Relaxed crystal structures

Sc3IrO6 (R-3), relaxed in r2SCANh:
{"group": "R-3", "cell": {"a": 8.832, "c": 10.348}, "sites": [["Sc", "18f", 0.0425, 0.2665, 0.2057], ["Ir", "3a", 0, 0, 0], ["Ir", "3b", 0, 0, 0.5], ["O", "18f", 0.0215, 0.2148, 0.4011], ["O", "18f", 0.0275, 0.1862, 0.8697]]}

LaSc17Ir6O36 (P1), relaxed in r2SCANh:
{"group": "P1", "cell": {"a": 8.936, "b": 8.858, "c": 10.385, "alpha": 90.32, "beta": 89.27, "gamma": 120.07}, "sites": [["La", "1a", 0.7077, 0.5984, 0.5379], ["Sc", "1a", 0.2794, 0.3913, 0.4571], ["Sc", "1a", 0.3888, 0.1014, 0.5413], ["Sc", "1a", 0.5964, 0.8969, 0.4541], ["Sc", "1a", 0.8902, 0.2865, 0.54], ["Sc", "1a", 0.1168, 0.7057, 0.4593], ["Sc", "1a", 0.3808, 0.9351, 0.8716], ["Sc", "1a", 0.9664, 0.7377, 0.8024], ["Sc", "1a", 0.069, 0.4421, 0.873], ["Sc", "1a", 0.2689, 0.2251, 0.7978], ["Sc", "1a", 0.5573, 0.6275, 0.8771], ["Sc", "1a", 0.7782, 0.0422, 0.7933], ["Sc", "1a", 0.0403, 0.2657, 0.2036], ["Sc", "1a", 0.6229, 0.0677, 0.1258], ["Sc", "1a", 0.7362, 0.781, 0.2002], ["Sc", "1a", 0.9335, 0.5572, 0.1296], ["Sc", "1a", 0.223, 0.9576, 0.2045], ["Sc", "1a", 0.4416, 0.3761, 0.1304], ["Ir", "1a", 0.0021, 0.0023, 0], ["Ir", "1a", 0.0019, -0.0006, 0.5006], ["Ir", "1a", 0.6634, 0.3294, 0.3308], ["Ir", "1a", 0.6685, 0.3322, 0.8396], ["Ir", "1a", 0.3324, 0.6656, 0.6657], ["Ir", "1a", 0.3323, 0.6675, 0.1644], ["O", "1a", 0.0177, 0.2092, 0.4007], ["O", "1a", 1.0042, 0.7956, 0.6055], ["O", "1a", 0.7919, 0.8349, 0.3893], ["O", "1a", 0.2117, 0.1874, 0.6037], ["O", "1a", 0.1897, 0.9724, 0.4001], ["O", "1a", 0.8041, 0.0174, 0.5969], ["O", "1a", 0.3599, 0.8523, 0.5369], ["O", "1a", 0.6363, 0.149, 0.4657], ["O", "1a", 0.1428, 0.502, 0.543], ["O", "1a", 0.8699, 0.4835, 0.4465], ["O", "1a", 0.4712, 0.6381, 0.5189], ["O", "1a", 0.4801, 0.3357, 0.4481], ["O", "1a", 0.6967, 0.5525, 0.7558], ["O", "1a", 0.6452, 0.1127, 0.9311], ["O", "1a", 0.4551, 0.146, 0.7359], ["O", "1a", 0.8851, 0.5231, 0.9355], ["O", "1a", 0.8601, 0.3115, 0.7363], ["O", "1a", 0.4735, 0.3548, 0.936], ["O", "1a", 0.0288, 0.1867, 0.8693], ["O", "1a", 0.3107, 0.4819, 0.7966], ["O", "1a", 0.8171, 0.8463, 0.8713], ["O", "1a", 0.5225, 0.8257, 0.7924], ["O", "1a", 0.1643, 0.9745, 0.8738], ["O", "1a", 0.1809, 0.6947, 0.8028], ["O", "1a", 0.3568, 0.8837, 0.0667], ["O", "1a", 0.3042, 0.4512, 0.2634], ["O", "1a", 0.1182, 0.4729, 0.0681], ["O", "1a", 0.5446, 0.861, 0.2608], ["O", "1a", 0.5271, 0.6455, 0.0698], ["O", "1a", 0.1423, 0.6909, 0.262], ["O", "1a", 0.6932, 0.52, 0.2038], ["O", "1a", 0.9735, 0.8146, 0.1289], ["O", "1a", 0.4779, 0.1743, 0.2031], ["O", "1a", 0.1854, 0.1584, 0.131], ["O", "1a", 0.8253, 0.3056, 0.2034], ["O", "1a", 0.8403, 0.0306, 0.1257]]}

Sc17Ir6AsO36 (P1), relaxed in r2SCANh:
{"group": "P1", "cell": {"a": 8.869, "b": 8.845, "c": 10.33, "alpha": 90.39, "beta": 89.77, "gamma": 120.01}, "sites": [["As", "1a", 0.7009, 0.5816, 0.5473], ["Sc", "1a", 0.2863, 0.4012, 0.4619], ["Sc", "1a", 0.4002, 0.104, 0.5419], ["Sc", "1a", 0.6052, 0.8894, 0.4576], ["Sc", "1a", 0.8885, 0.2859, 0.5413], ["Sc", "1a", 0.112, 0.7152, 0.4643], ["Sc", "1a", 0.3777, 0.9318, 0.8737], ["Sc", "1a", 0.968, 0.7395, 0.7928], ["Sc", "1a", 0.0663, 0.4406, 0.8731], ["Sc", "1a", 0.2678, 0.2234, 0.795], ["Sc", "1a", 0.5557, 0.6235, 0.8729], ["Sc", "1a", 0.7769, 0.0395, 0.7942], ["Sc", "1a", 0.0401, 0.2652, 0.2049], ["Sc", "1a", 0.6233, 0.0672, 0.129], ["Sc", "1a", 0.7367, 0.7817, 0.2032], ["Sc", "1a", 0.9305, 0.557, 0.1272], ["Sc", "1a", 0.2236, 0.9582, 0.205], ["Sc", "1a", 0.443, 0.3776, 0.1277], ["Ir", "1a", -0.0005, -0.0016, -0.002], ["Ir", "1a", 0.008, 0.0083, 0.4994], ["Ir", "1a", 0.6675, 0.3363, 0.3375], ["Ir", "1a", 0.6667, 0.3293, 0.8323], ["Ir", "1a", 0.3302, 0.6664, 0.6662], ["Ir", "1a", 0.3292, 0.665, 0.1667], ["O", "1a", 0.0206, 0.2178, 0.4006], ["O", "1a", 1.0147, 0.8112, 0.6055], ["O", "1a", 0.8034, 0.85, 0.3836], ["O", "1a", 0.2238, 0.1986, 0.6004], ["O", "1a", 0.201, 0.9879, 0.3996], ["O", "1a", 0.8103, 0.024, 0.599], ["O", "1a", 0.3615, 0.8531, 0.5362], ["O", "1a", 0.639, 0.1474, 0.4642], ["O", "1a", 0.1413, 0.5071, 0.5371], ["O", "1a", 0.8441, 0.492, 0.4777], ["O", "1a", 0.4788, 0.6385, 0.5301], ["O", "1a", 0.5212, 0.3725, 0.4767], ["O", "1a", 0.6881, 0.5357, 0.7229], ["O", "1a", 0.6453, 0.1183, 0.9334], ["O", "1a", 0.4519, 0.1353, 0.7358], ["O", "1a", 0.8801, 0.5255, 0.9301], ["O", "1a", 0.8598, 0.3077, 0.7366], ["O", "1a", 0.4764, 0.3574, 0.9304], ["O", "1a", 0.0286, 0.1842, 0.868], ["O", "1a", 0.3066, 0.4805, 0.7959], ["O", "1a", 0.8127, 0.8353, 0.8669], ["O", "1a", 0.5206, 0.8238, 0.7954], ["O", "1a", 0.163, 0.9732, 0.8724], ["O", "1a", 0.1768, 0.6925, 0.8034], ["O", "1a", 0.355, 0.8819, 0.0694], ["O", "1a", 0.3101, 0.4503, 0.2653], ["O", "1a", 0.113, 0.4698, 0.0686], ["O", "1a", 0.5432, 0.858, 0.2624], ["O", "1a", 0.5211, 0.6433, 0.0655], ["O", "1a", 0.1361, 0.6881, 0.2666], ["O", "1a", 0.6933, 0.5218, 0.2063], ["O", "1a", 0.9739, 0.8138, 0.1277], ["O", "1a", 0.4828, 0.1794, 0.2051], ["O", "1a", 0.1859, 0.1587, 0.1275], ["O", "1a", 0.8221, 0.3063, 0.206], ["O", "1a", 0.84, 0.0312, 0.1242]]}

Sc17GaIr6O36 (P1), relaxed in r2SCANh:
{"group": "P1", "cell": {"a": 8.796, "b": 8.824, "c": 10.321, "alpha": 89.79, "beta": 90.31, "gamma": 119.96}, "sites": [["Ga", "1a", 0.7052, 0.5946, 0.5417], ["Sc", "1a", 0.2927, 0.4039, 0.4609], ["Sc", "1a", 0.4028, 0.1124, 0.5371], ["Sc", "1a", 0.6008, 0.8885, 0.4652], ["Sc", "1a", 0.8905, 0.293, 0.5383], ["Sc", "1a", 0.106, 0.7119, 0.4615], ["Sc", "1a", 0.3748, 0.9335, 0.8721], ["Sc", "1a", 0.9559, 0.7341, 0.7923], ["Sc", "1a", 0.066, 0.4432, 0.872], ["Sc", "1a", 0.2657, 0.2242, 0.7924], ["Sc", "1a", 0.5574, 0.6235, 0.8711], ["Sc", "1a", 0.7757, 0.0429, 0.7948], ["Sc", "1a", 0.0425, 0.2658, 0.2058], ["Sc", "1a", 0.6246, 0.0655, 0.1282], ["Sc", "1a", 0.732, 0.7726, 0.2099], ["Sc", "1a", 0.9328, 0.5569, 0.1272], ["Sc", "1a", 0.2245, 0.957, 0.2053], ["Sc", "1a", 0.443, 0.375, 0.1267], ["Ir", "1a", -0.0008, -0.001, 0.0004], ["Ir", "1a", -0.0019, -0.0013, 0.4991], ["Ir", "1a", 0.6679, 0.3341, 0.3348], ["Ir", "1a", 0.666, 0.334, 0.83], ["Ir", "1a", 0.3339, 0.6673, 0.6669], ["Ir", "1a", 0.3341, 0.6665, 0.1675], ["O", "1a", 0.0217, 0.217, 0.4008], ["O", "1a", 0.9724, 0.7868, 0.5988], ["O", "1a", 0.7808, 0.792, 0.4096], ["O", "1a", 0.2152, 0.1958, 0.5955], ["O", "1a", 0.1935, 0.9799, 0.4004], ["O", "1a", 0.8088, 0.0235, 0.5999], ["O", "1a", 0.3605, 0.8539, 0.5367], ["O", "1a", 0.6395, 0.1468, 0.4646], ["O", "1a", 0.1476, 0.511, 0.5341], ["O", "1a", 0.8455, 0.4967, 0.4688], ["O", "1a", 0.497, 0.6387, 0.541], ["O", "1a", 0.5169, 0.3715, 0.4646], ["O", "1a", 0.6857, 0.5479, 0.7268], ["O", "1a", 0.6454, 0.1211, 0.9322], ["O", "1a", 0.4504, 0.1388, 0.7327], ["O", "1a", 0.8797, 0.5274, 0.9308], ["O", "1a", 0.86, 0.3122, 0.7335], ["O", "1a", 0.4734, 0.3548, 0.9306], ["O", "1a", 0.0275, 0.1865, 0.8702], ["O", "1a", 0.3043, 0.48, 0.797], ["O", "1a", 0.8124, 0.8398, 0.8698], ["O", "1a", 0.5187, 0.8256, 0.7985], ["O", "1a", 0.1578, 0.9732, 0.869], ["O", "1a", 0.1731, 0.6948, 0.795], ["O", "1a", 0.3547, 0.8809, 0.0678], ["O", "1a", 0.3134, 0.4514, 0.2651], ["O", "1a", 0.1191, 0.4742, 0.0676], ["O", "1a", 0.5498, 0.8592, 0.2685], ["O", "1a", 0.5273, 0.645, 0.0679], ["O", "1a", 0.1395, 0.6871, 0.2666], ["O", "1a", 0.6944, 0.5186, 0.2035], ["O", "1a", 0.9712, 0.8127, 0.1312], ["O", "1a", 0.4819, 0.1739, 0.2033], ["O", "1a", 0.1868, 0.1584, 0.13], ["O", "1a", 0.825, 0.3048, 0.2026], ["O", "1a", 0.841, 0.0247, 0.1323]]}

Sc17AlIr6O36 (P1), relaxed in r2SCANh:
{"group": "P1", "cell": {"a": 8.779, "b": 8.812, "c": 10.31, "alpha": 89.83, "beta": 90.37, "gamma": 119.99}, "sites": [["Al", "1a", 0.7063, 0.5944, 0.5411], ["Sc", "1a", 0.2958, 0.4062, 0.462], ["Sc", "1a", 0.4047, 0.1141, 0.5362], ["Sc", "1a", 0.6012, 0.8869, 0.466], ["Sc", "1a", 0.8912, 0.2942, 0.5379], ["Sc", "1a", 0.1047, 0.7124, 0.462], ["Sc", "1a", 0.3743, 0.9334, 0.872], ["Sc", "1a", 0.9541, 0.7324, 0.7907], ["Sc", "1a", 0.0663, 0.4434, 0.8718], ["Sc", "1a", 0.2649, 0.2233, 0.7915], ["Sc", "1a", 0.5582, 0.6222, 0.8695], ["Sc", "1a", 0.7754, 0.0428, 0.7949], ["Sc", "1a", 0.0431, 0.2662, 0.2066], ["Sc", "1a", 0.6251, 0.066, 0.1285], ["Sc", "1a", 0.732, 0.7725, 0.2106], ["Sc", "1a", 0.9329, 0.557, 0.127], ["Sc", "1a", 0.2249, 0.9572, 0.2056], ["Sc", "1a", 0.4434, 0.3754, 0.1262], ["Ir", "1a", -0.0009, -0.0013, 0.0002], ["Ir", "1a", -0.0041, -0.003, 0.4983], ["Ir", "1a", 0.6688, 0.3362, 0.3365], ["Ir", "1a", 0.666, 0.3346, 0.8286], ["Ir", "1a", 0.3354, 0.6677, 0.6667], ["Ir", "1a", 0.3347, 0.6667, 0.1677], ["O", "1a", 0.0229, 0.2174, 0.4011], ["O", "1a", 0.9641, 0.7825, 0.5976], ["O", "1a", 0.7772, 0.784, 0.4107], ["O", "1a", 0.2139, 0.1949, 0.5943], ["O", "1a", 0.1932, 0.98, 0.4006], ["O", "1a", 0.8087, 0.0237, 0.6], ["O", "1a", 0.3609, 0.8544, 0.5368], ["O", "1a", 0.6404, 0.1473, 0.4646], ["O", "1a", 0.149, 0.5124, 0.5329], ["O", "1a", 0.8435, 0.4993, 0.4731], ["O", "1a", 0.5039, 0.6397, 0.5446], ["O", "1a", 0.5223, 0.3782, 0.4691], ["O", "1a", 0.6854, 0.5468, 0.7211], ["O", "1a", 0.6455, 0.1225, 0.9323], ["O", "1a", 0.45, 0.1382, 0.732], ["O", "1a", 0.8796, 0.5277, 0.9304], ["O", "1a", 0.8606, 0.3124, 0.7331], ["O", "1a", 0.4733, 0.3543, 0.9298], ["O", "1a", 0.0275, 0.1864, 0.8701], ["O", "1a", 0.3041, 0.4795, 0.7963], ["O", "1a", 0.8123, 0.839, 0.8691], ["O", "1a", 0.5186, 0.8252, 0.7996], ["O", "1a", 0.157, 0.9723, 0.8681], ["O", "1a", 0.1724, 0.6945, 0.7929], ["O", "1a", 0.3546, 0.8809, 0.0678], ["O", "1a", 0.3152, 0.4522, 0.2659], ["O", "1a", 0.1191, 0.474, 0.0676], ["O", "1a", 0.5506, 0.8599, 0.269], ["O", "1a", 0.5275, 0.645, 0.0672], ["O", "1a", 0.1394, 0.6868, 0.2672], ["O", "1a", 0.6947, 0.5189, 0.2037], ["O", "1a", 0.9714, 0.8128, 0.1313], ["O", "1a", 0.4827, 0.1748, 0.2044], ["O", "1a", 0.1872, 0.1587, 0.1299], ["O", "1a", 0.8251, 0.3053, 0.204], ["O", "1a", 0.8414, 0.0251, 0.1324]]}

BiSc17Ir6O36 (P1), relaxed in r2SCANh:
{"group": "P1", "cell": {"a": 8.897, "b": 8.86, "c": 10.4, "alpha": 90.3, "beta": 89.43, "gamma": 120.06}, "sites": [["Bi", "1a", 0.7067, 0.6031, 0.5428], ["Sc", "1a", 0.2812, 0.3945, 0.4582], ["Sc", "1a", 0.3938, 0.1052, 0.542], ["Sc", "1a", 0.5982, 0.8969, 0.4549], ["Sc", "1a", 0.8883, 0.2882, 0.5411], ["Sc", "1a", 0.1142, 0.7095, 0.461], ["Sc", "1a", 0.3799, 0.9342, 0.8726], ["Sc", "1a", 0.9655, 0.7373, 0.801], ["Sc", "1a", 0.0682, 0.4416, 0.8738], ["Sc", "1a", 0.269, 0.2253, 0.7973], ["Sc", "1a", 0.5563, 0.6268, 0.8769], ["Sc", "1a", 0.778, 0.0416, 0.7933], ["Sc", "1a", 0.0406, 0.2655, 0.2042], ["Sc", "1a", 0.6232, 0.0665, 0.1266], ["Sc", "1a", 0.736, 0.7795, 0.2018], ["Sc", "1a", 0.9335, 0.557, 0.1292], ["Sc", "1a", 0.2234, 0.9575, 0.205], ["Sc", "1a", 0.4418, 0.3757, 0.1296], ["Ir", "1a", 0.0015, 0.0011, 0], ["Ir", "1a", 0.0051, 0.0052, 0.5005], ["Ir", "1a", 0.6641, 0.3299, 0.3301], ["Ir", "1a", 0.6678, 0.3303, 0.8402], ["Ir", "1a", 0.3304, 0.6663, 0.6658], ["Ir", "1a", 0.3318, 0.6666, 0.1659], ["O", "1a", 0.0178, 0.2134, 0.4008], ["O", "1a", 1.0047, 0.8003, 0.6054], ["O", "1a", 0.7956, 0.8346, 0.3902], ["O", "1a", 0.2163, 0.1935, 0.6031], ["O", "1a", 0.1942, 0.979, 0.4004], ["O", "1a", 0.8058, 0.0211, 0.597], ["O", "1a", 0.3598, 0.8539, 0.5374], ["O", "1a", 0.6366, 0.1486, 0.4641], ["O", "1a", 0.1411, 0.5045, 0.5408], ["O", "1a", 0.8587, 0.4867, 0.4549], ["O", "1a", 0.4711, 0.6398, 0.5211], ["O", "1a", 0.4943, 0.3481, 0.4551], ["O", "1a", 0.6946, 0.5477, 0.7534], ["O", "1a", 0.6453, 0.1114, 0.9321], ["O", "1a", 0.455, 0.1437, 0.7365], ["O", "1a", 0.8845, 0.5236, 0.9354], ["O", "1a", 0.8597, 0.3109, 0.7371], ["O", "1a", 0.473, 0.3551, 0.9354], ["O", "1a", 0.0288, 0.1861, 0.8698], ["O", "1a", 0.3094, 0.4822, 0.7961], ["O", "1a", 0.8159, 0.8442, 0.8705], ["O", "1a", 0.5214, 0.8248, 0.7924], ["O", "1a", 0.1636, 0.9744, 0.8732], ["O", "1a", 0.1791, 0.6941, 0.8033], ["O", "1a", 0.3554, 0.8815, 0.0675], ["O", "1a", 0.3066, 0.4506, 0.2643], ["O", "1a", 0.1186, 0.4723, 0.0685], ["O", "1a", 0.5451, 0.8604, 0.2623], ["O", "1a", 0.5258, 0.6452, 0.0693], ["O", "1a", 0.1404, 0.6899, 0.2646], ["O", "1a", 0.6935, 0.5197, 0.2031], ["O", "1a", 0.9737, 0.8142, 0.1288], ["O", "1a", 0.4788, 0.1743, 0.2013], ["O", "1a", 0.1851, 0.1578, 0.1309], ["O", "1a", 0.8252, 0.3051, 0.2019], ["O", "1a", 0.8405, 0.0289, 0.1271]]}

Sc17Ir6SbO36 (P1), relaxed in r2SCANh:
{"group": "P1", "cell": {"a": 8.882, "b": 8.846, "c": 10.387, "alpha": 90.51, "beta": 89.43, "gamma": 120.05}, "sites": [["Sb", "1a", 0.7035, 0.6017, 0.5463], ["Sc", "1a", 0.2811, 0.3961, 0.4588], ["Sc", "1a", 0.3967, 0.1058, 0.5421], ["Sc", "1a", 0.6012, 0.896, 0.4539], ["Sc", "1a", 0.8871, 0.2888, 0.5411], ["Sc", "1a", 0.1138, 0.7136, 0.4623], ["Sc", "1a", 0.3794, 0.933, 0.8727], ["Sc", "1a", 0.9677, 0.7383, 0.797], ["Sc", "1a", 0.067, 0.4406, 0.8733], ["Sc", "1a", 0.2682, 0.2241, 0.7958], ["Sc", "1a", 0.5557, 0.6247, 0.8746], ["Sc", "1a", 0.7775, 0.04, 0.7923], ["Sc", "1a", 0.0392, 0.2653, 0.2041], ["Sc", "1a", 0.6226, 0.0672, 0.1268], ["Sc", "1a", 0.7361, 0.7815, 0.2009], ["Sc", "1a", 0.9314, 0.5572, 0.1279], ["Sc", "1a", 0.2231, 0.9582, 0.2046], ["Sc", "1a", 0.4417, 0.3768, 0.1282], ["Ir", "1a", 0.0003, -0.0002, -0.0016], ["Ir", "1a", 0.0061, 0.0071, 0.4992], ["Ir", "1a", 0.6652, 0.3345, 0.3335], ["Ir", "1a", 0.6667, 0.3285, 0.8375], ["Ir", "1a", 0.3301, 0.6662, 0.6648], ["Ir", "1a", 0.3295, 0.6659, 0.1657], ["O", "1a", 0.0175, 0.2153, 0.4003], ["O", "1a", 1.0149, 0.8089, 0.6064], ["O", "1a", 0.7998, 0.8464, 0.3837], ["O", "1a", 0.219, 0.1957, 0.6017], ["O", "1a", 0.1988, 0.9854, 0.3995], ["O", "1a", 0.8073, 0.024, 0.5963], ["O", "1a", 0.3613, 0.8544, 0.5366], ["O", "1a", 0.6372, 0.1496, 0.4633], ["O", "1a", 0.14, 0.506, 0.5383], ["O", "1a", 0.85, 0.4922, 0.4657], ["O", "1a", 0.472, 0.6388, 0.5213], ["O", "1a", 0.509, 0.3638, 0.467], ["O", "1a", 0.69, 0.5389, 0.7403], ["O", "1a", 0.6453, 0.1122, 0.9323], ["O", "1a", 0.4535, 0.1396, 0.736], ["O", "1a", 0.8824, 0.5246, 0.9329], ["O", "1a", 0.8596, 0.3094, 0.7369], ["O", "1a", 0.4734, 0.3557, 0.933], ["O", "1a", 0.0284, 0.1846, 0.8682], ["O", "1a", 0.3081, 0.4813, 0.7947], ["O", "1a", 0.8143, 0.8395, 0.868], ["O", "1a", 0.5211, 0.8235, 0.7923], ["O", "1a", 0.1637, 0.9736, 0.8728], ["O", "1a", 0.1787, 0.6928, 0.8031], ["O", "1a", 0.3543, 0.8816, 0.0678], ["O", "1a", 0.3069, 0.4503, 0.2642], ["O", "1a", 0.1151, 0.4705, 0.0681], ["O", "1a", 0.5429, 0.86, 0.2611], ["O", "1a", 0.5227, 0.6444, 0.0667], ["O", "1a", 0.1372, 0.6892, 0.2652], ["O", "1a", 0.6927, 0.5215, 0.2041], ["O", "1a", 0.9737, 0.8144, 0.1274], ["O", "1a", 0.4803, 0.1775, 0.2028], ["O", "1a", 0.1847, 0.1581, 0.1288], ["O", "1a", 0.8226, 0.3058, 0.2036], ["O", "1a", 0.8398, 0.0308, 0.1244]]}

YSc17Ir6O36 (P1), relaxed in r2SCANh:
{"group": "P1", "cell": {"a": 8.887, "b": 8.847, "c": 10.367, "alpha": 90.15, "beta": 89.66, "gamma": 120.05}, "sites": [["Y", "1a", 0.7101, 0.6012, 0.5375], ["Sc", "1a", 0.2855, 0.3955, 0.4595], ["Sc", "1a", 0.3954, 0.1057, 0.5406], ["Sc", "1a", 0.5981, 0.8938, 0.4573], ["Sc", "1a", 0.8905, 0.2884, 0.5397], ["Sc", "1a", 0.1137, 0.7073, 0.4603], ["Sc", "1a", 0.378, 0.9338, 0.8723], ["Sc", "1a", 0.9615, 0.7352, 0.7984], ["Sc", "1a", 0.0676, 0.4421, 0.8728], ["Sc", "1a", 0.2676, 0.2245, 0.7962], ["Sc", "1a", 0.5572, 0.6255, 0.8745], ["Sc", "1a", 0.7768, 0.0421, 0.7939], ["Sc", "1a", 0.0416, 0.2662, 0.2048], ["Sc", "1a", 0.6236, 0.0674, 0.1268], ["Sc", "1a", 0.7349, 0.7786, 0.2024], ["Sc", "1a", 0.9333, 0.5573, 0.1286], ["Sc", "1a", 0.2235, 0.9576, 0.2053], ["Sc", "1a", 0.4422, 0.376, 0.1289], ["Ir", "1a", 0.001, 0.0011, 0], ["Ir", "1a", 0.0018, 0.0004, 0.5005], ["Ir", "1a", 0.6652, 0.3311, 0.3316], ["Ir", "1a", 0.6674, 0.3325, 0.8366], ["Ir", "1a", 0.3323, 0.6662, 0.6667], ["Ir", "1a", 0.3327, 0.6669, 0.1657], ["O", "1a", 0.0198, 0.2121, 0.401], ["O", "1a", 0.9917, 0.7897, 0.6018], ["O", "1a", 0.789, 0.8213, 0.3946], ["O", "1a", 0.2139, 0.1907, 0.6015], ["O", "1a", 0.1924, 0.9763, 0.401], ["O", "1a", 0.8052, 0.0188, 0.5978], ["O", "1a", 0.3608, 0.8525, 0.5366], ["O", "1a", 0.638, 0.1477, 0.4642], ["O", "1a", 0.1454, 0.5048, 0.5396], ["O", "1a", 0.8615, 0.4874, 0.4556], ["O", "1a", 0.4819, 0.6387, 0.529], ["O", "1a", 0.4956, 0.3488, 0.4573], ["O", "1a", 0.6915, 0.5499, 0.7447], ["O", "1a", 0.6453, 0.1155, 0.9318], ["O", "1a", 0.4533, 0.1423, 0.7357], ["O", "1a", 0.883, 0.5251, 0.9338], ["O", "1a", 0.8599, 0.3114, 0.7355], ["O", "1a", 0.4734, 0.3548, 0.934], ["O", "1a", 0.0279, 0.186, 0.8694], ["O", "1a", 0.3077, 0.4812, 0.7972], ["O", "1a", 0.8153, 0.8435, 0.8705], ["O", "1a", 0.5207, 0.8254, 0.795], ["O", "1a", 0.1611, 0.9733, 0.8717], ["O", "1a", 0.1772, 0.6942, 0.8005], ["O", "1a", 0.3555, 0.8823, 0.0676], ["O", "1a", 0.3086, 0.4515, 0.2648], ["O", "1a", 0.1182, 0.473, 0.0681], ["O", "1a", 0.5464, 0.8604, 0.263], ["O", "1a", 0.5266, 0.6453, 0.0686], ["O", "1a", 0.1411, 0.6894, 0.264], ["O", "1a", 0.6938, 0.5198, 0.2031], ["O", "1a", 0.9732, 0.8143, 0.1297], ["O", "1a", 0.479, 0.1745, 0.2027], ["O", "1a", 0.1857, 0.1586, 0.1307], ["O", "1a", 0.8255, 0.3058, 0.203], ["O", "1a", 0.841, 0.0292, 0.1281]]}
